Relaxed structures from a DFT study of N2H4 adsorbed on amorphous SiO2 with 4.1 Si-CH3 per nm²

They can include metastable forms and reference structures, such as a clean host or a free molecule. Learned potentials proposed many of the starting structures, and made any amorphous part.

A slab (C6H28N2O54Si29), relaxed in r2SCAN+rVV10 with the first 34 atoms held:
119
Lattice="12.0481 0 0 -0.1842 12.0409 0 0 0 28" pbc="T T F"
H 6.495 8.504 5
H 1.397 2.37 5.221
H 5.891 4.253 5.189
H 11.44 11.547 5.236
O 0.269 11.591 5.618
O 0.771 2.226 5.933
O 8.161 3.645 6.092
H 10.633 4.226 6.212
Si 6.606 3.958 6.436
Si 6.571 8.685 6.449
Si 0.771 0.764 6.654
O 7.192 10.182 6.744
H 2.94 4.14 6.884
Si 9.444 3.98 7.027
O 5.941 2.668 7.147
O 7.549 7.546 7.092
O 5.076 8.57 7.086
O 2.237 0.405 7.21
O 6.488 5.182 7.481
O 9.145 0.083 7.704
O 11.695 0.874 7.784
O 9.067 5.368 7.81
O 3.884 10.753 7.875
O 9.703 2.679 7.951
Si 7.654 6.183 7.968
Si 7.948 10.878 8
Si 3.326 0.06 8.346
Si 10.2 1.178 8.301
Si 4.285 9.267 8.312
O 8.806 9.659 8.647
O 2.967 8.441 8.835
O 6.863 11.426 9.101
O 5.329 9.28 9.562
O 2.308 11.819 9.685
Si 2.997 4.305 8.334
O 2.996 5.899 8.482
O 4.468 1.164 8.659
Si 5.356 2.517 8.665
O 4.363 3.741 8.99
O 1.774 3.628 9.16
O 7.331 6.452 9.529
Si 2.85 7.032 9.595
O 6.511 2.623 9.813
O 10.337 1.087 9.9
Si 9.219 9.483 10.206
O 1.418 6.817 10.331
O 10.697 10.047 10.447
O 11.706 3.274 10.578
O 4.143 7.032 10.589
Si 1.273 3.343 10.676
O 9.041 7.971 10.716
Si 7.105 11.458 10.711
O 9.017 3.145 10.813
Si 10.437 2.334 10.932
Si 4.982 8.402 10.918
Si 7.575 2.406 11.02
Si 7.703 7.085 10.969
Si 2.02 0.318 11.128
O 7.932 0.841 11.055
O 8.196 10.351 11.094
O 1.976 1.958 11.207
O 0.333 11.861 11.351
O 6.422 7.961 11.513
O 1.664 4.596 11.668
O 5.882 11.239 11.745
Si 1.17 6.158 11.799
O 3.973 9.261 11.847
Si 11.453 10.614 11.756
O 8.051 5.993 12.084
O 0.339 9.368 12.197
O 2.79 11.674 12.25
O 10.733 1.777 12.405
O 11.724 6.205 12.431
O 7.045 2.726 12.524
H 4.814 4.19 12.801
O 1.96 7.201 12.789
Si 3.384 10.315 12.933
O 10.414 11.204 12.869
H 3.185 2.677 13.029
H 10.387 4.325 13.155
H 8.91 3.457 13.288
Si 1.168 8.55 13.323
Si 5.993 11.211 13.408
Si 10.314 0.664 13.509
Si 8.566 5.852 13.64
N 4.377 4.176 13.721
C 9.475 4.248 13.748
H 7.096 9.093 13.717
H 8.312 10.359 13.708
O 8.748 0.976 13.838
H 3.74 4.962 13.758
O 6.197 0.696 13.928
Si 7.346 1.83 13.897
N 3.589 2.986 13.908
O 2.274 9.581 13.862
O 4.563 10.679 13.945
Si 11.33 6.642 13.998
O 9.742 6.961 13.989
C 7.311 10.11 14.048
H 4.22 2.254 14.212
O 0.071 8.033 14.384
H 6.311 5.454 14.551
H 6.77 7.158 14.642
H 0.348 0.763 14.788
H 9.749 3.962 14.76
H -0.016 4.383 14.803
C 7.137 6.136 14.766
C 11.333 0.842 15.025
H 7.29 10.125 15.141
C -0.081 5.392 15.207
C 7.112 2.781 15.448
H 6.158 3.311 15.387
H 11.167 1.809 15.503
H 0.924 5.696 15.508
H 11.094 0.06 15.748
H 7.886 3.501 15.692
H 7.422 6.015 15.813
H 11.356 5.36 16.112
H 7.048 2.055 16.261

A slab (C6H28N2O54Si29), relaxed in r2SCAN+rVV10 with the first 34 atoms held:
119
Lattice="12.0481 0 0 -0.1842 12.0409 0 0 0 28" pbc="T T F"
H 6.495 8.504 5
H 1.397 2.37 5.221
H 5.891 4.253 5.189
H 11.44 11.547 5.236
O 0.269 11.591 5.618
O 0.771 2.226 5.933
O 8.161 3.645 6.092
H 10.633 4.226 6.212
Si 6.606 3.958 6.436
Si 6.571 8.685 6.449
Si 0.771 0.764 6.654
O 7.192 10.182 6.744
H 2.94 4.14 6.884
Si 9.444 3.98 7.027
O 5.941 2.668 7.147
O 7.549 7.546 7.092
O 5.076 8.57 7.086
O 2.237 0.405 7.21
O 6.488 5.182 7.481
O 9.145 0.083 7.704
O 11.695 0.874 7.784
O 9.067 5.368 7.81
O 3.884 10.753 7.875
O 9.703 2.679 7.951
Si 7.654 6.183 7.968
Si 7.948 10.878 8
Si 3.326 0.06 8.346
Si 10.2 1.178 8.301
Si 4.285 9.267 8.312
O 8.806 9.659 8.647
O 2.967 8.441 8.835
O 6.863 11.426 9.101
O 5.329 9.28 9.562
O 2.308 11.819 9.685
Si 2.997 4.305 8.334
O 2.995 5.899 8.482
O 4.468 1.164 8.659
Si 5.356 2.517 8.665
O 4.363 3.741 8.99
O 1.774 3.628 9.161
O 7.33 6.452 9.529
Si 2.85 7.032 9.595
O 6.511 2.623 9.813
O 10.336 1.087 9.9
Si 9.219 9.483 10.206
O 1.419 6.816 10.331
O 10.697 10.046 10.446
O 11.705 3.273 10.578
O 4.144 7.032 10.588
Si 1.273 3.342 10.676
O 9.041 7.971 10.715
Si 7.105 11.457 10.711
O 9.016 3.144 10.814
Si 10.437 2.333 10.933
Si 4.982 8.401 10.918
Si 7.574 2.406 11.022
Si 7.703 7.084 10.968
Si 2.02 0.316 11.128
O 7.931 0.841 11.055
O 8.196 10.351 11.094
O 1.975 1.957 11.208
O 0.333 11.859 11.351
O 6.422 7.96 11.513
O 1.664 4.595 11.67
O 5.882 11.237 11.745
Si 1.17 6.157 11.8
O 3.973 9.259 11.847
Si 11.453 10.612 11.756
O 8.053 5.991 12.081
O 0.338 9.366 12.197
O 2.79 11.673 12.25
O 10.734 1.775 12.405
O 11.723 6.204 12.431
O 7.044 2.725 12.526
H 4.769 4.175 12.835
O 1.96 7.2 12.79
Si 3.383 10.314 12.933
O 10.414 11.202 12.869
H 3.159 2.641 13.051
H 10.388 4.323 13.153
H 8.913 3.452 13.289
Si 1.167 8.549 13.324
Si 5.994 11.208 13.408
Si 10.314 0.662 13.509
Si 8.565 5.847 13.638
C 9.476 4.245 13.746
H 7.096 9.09 13.719
H 8.312 10.355 13.707
O 8.748 0.973 13.837
N 4.35 4.132 13.761
H 3.708 4.912 13.832
O 6.197 0.693 13.929
Si 7.346 1.828 13.899
N 3.573 2.932 13.931
O 2.273 9.58 13.862
O 4.563 10.676 13.945
Si 11.329 6.64 13.998
O 9.74 6.957 13.991
C 7.311 10.107 14.049
H 4.214 2.197 14.209
O 0.069 8.032 14.384
H 6.313 5.435 14.545
H 6.755 7.143 14.63
H 0.348 0.759 14.79
H 9.751 3.96 14.759
H -0.013 4.382 14.801
C 7.132 6.126 14.759
C 11.332 0.842 15.025
H 7.29 10.122 15.141
C -0.082 5.39 15.207
H 6.156 3.294 15.4
H 11.168 1.81 15.5
C 7.117 2.775 15.452
H 0.922 5.696 15.51
H 7.885 3.502 15.691
H 11.091 0.062 15.751
H 7.414 6.012 15.808
H 11.354 5.356 16.111
H 7.068 2.046 16.265

A slab (C6H28N2O54Si29), relaxed in r2SCAN+rVV10 with the first 34 atoms held:
119
Lattice="12.0481 0 0 -0.1842 12.0409 0 0 0 28" pbc="T T F"
H 6.495 8.504 5
H 1.397 2.37 5.221
H 5.891 4.253 5.189
H 11.44 11.547 5.236
O 0.269 11.591 5.618
O 0.771 2.226 5.933
O 8.161 3.645 6.092
H 10.633 4.226 6.212
Si 6.606 3.958 6.436
Si 6.571 8.685 6.449
Si 0.771 0.764 6.654
O 7.192 10.182 6.744
H 2.94 4.14 6.884
Si 9.444 3.98 7.027
O 5.941 2.668 7.147
O 7.549 7.546 7.092
O 5.076 8.57 7.086
O 2.237 0.405 7.21
O 6.488 5.182 7.481
O 9.145 0.083 7.704
O 11.695 0.874 7.784
O 9.067 5.368 7.81
O 3.884 10.753 7.875
O 9.703 2.679 7.951
Si 7.654 6.183 7.968
Si 7.948 10.878 8
Si 3.326 0.06 8.346
Si 10.2 1.178 8.301
Si 4.285 9.267 8.312
O 8.806 9.659 8.647
O 2.967 8.441 8.835
O 6.863 11.426 9.101
O 5.329 9.28 9.562
O 2.308 11.819 9.685
Si 2.998 4.304 8.334
O 2.99 5.898 8.473
O 4.467 1.168 8.66
Si 5.359 2.518 8.667
O 4.368 3.746 8.992
O 1.783 3.627 9.172
O 7.333 6.449 9.53
Si 2.853 7.03 9.588
O 6.513 2.624 9.818
O 10.34 1.083 9.9
Si 9.223 9.48 10.204
O 1.428 6.808 10.334
O 10.702 10.047 10.436
O 11.715 3.266 10.587
O 4.156 7.026 10.564
Si 1.283 3.337 10.688
O 9.046 7.968 10.717
Si 7.106 11.451 10.711
O 9.025 3.14 10.81
Si 10.444 2.328 10.934
Si 4.983 8.395 10.917
Si 7.583 2.401 11.021
Si 7.704 7.086 10.968
Si 2.029 0.318 11.132
O 7.932 0.835 11.054
O 8.202 10.349 11.093
O 1.989 1.957 11.22
O 0.339 11.864 11.354
O 6.428 7.965 11.509
O 1.666 4.593 11.682
Si 11.459 10.612 11.745
O 5.884 11.225 11.743
H 4.192 4.683 11.778
Si 1.18 6.16 11.807
O 3.967 9.248 11.843
O 8.042 5.985 12.083
O 0.344 9.367 12.183
O 2.8 11.668 12.247
O 10.735 1.768 12.408
O 11.728 6.2 12.433
O 7.069 2.723 12.529
H 5.67 4.708 12.459
N 4.68 4.779 12.665
O 1.955 7.211 12.793
Si 3.387 10.306 12.931
O 10.416 11.192 12.861
H 4.259 2.817 13.064
H 10.4 4.326 13.149
H 8.932 3.443 13.292
Si 1.166 8.557 13.32
Si 5.996 11.199 13.407
Si 10.31 0.648 13.503
N 4.37 3.7 13.56
Si 8.566 5.84 13.637
C 9.489 4.244 13.742
H 7.084 9.078 13.741
H 8.313 10.332 13.695
O 8.747 0.955 13.833
O 6.196 0.685 13.916
Si 7.346 1.815 13.901
O 2.267 9.59 13.863
O 4.569 10.66 13.943
H 3.473 3.918 13.975
Si 11.325 6.653 13.991
O 9.734 6.959 13.983
C 7.314 10.098 14.051
O 0.057 8.048 14.375
H 6.327 5.401 14.584
H 6.741 7.107 14.641
H 0.341 0.706 14.794
H 9.765 3.967 14.758
H -0.043 4.4 14.831
C 7.143 6.1 14.777
C 11.327 0.818 15.024
H 7.305 10.132 15.143
C -0.083 5.417 15.216
H 11.18 1.793 15.493
C 7.154 2.739 15.473
H 6.161 3.191 15.469
H 0.93 5.718 15.492
H 7.892 3.506 15.68
H 11.064 0.049 15.752
H 7.449 6.002 15.82
H 11.369 5.414 16.131
H 7.19 1.999 16.277
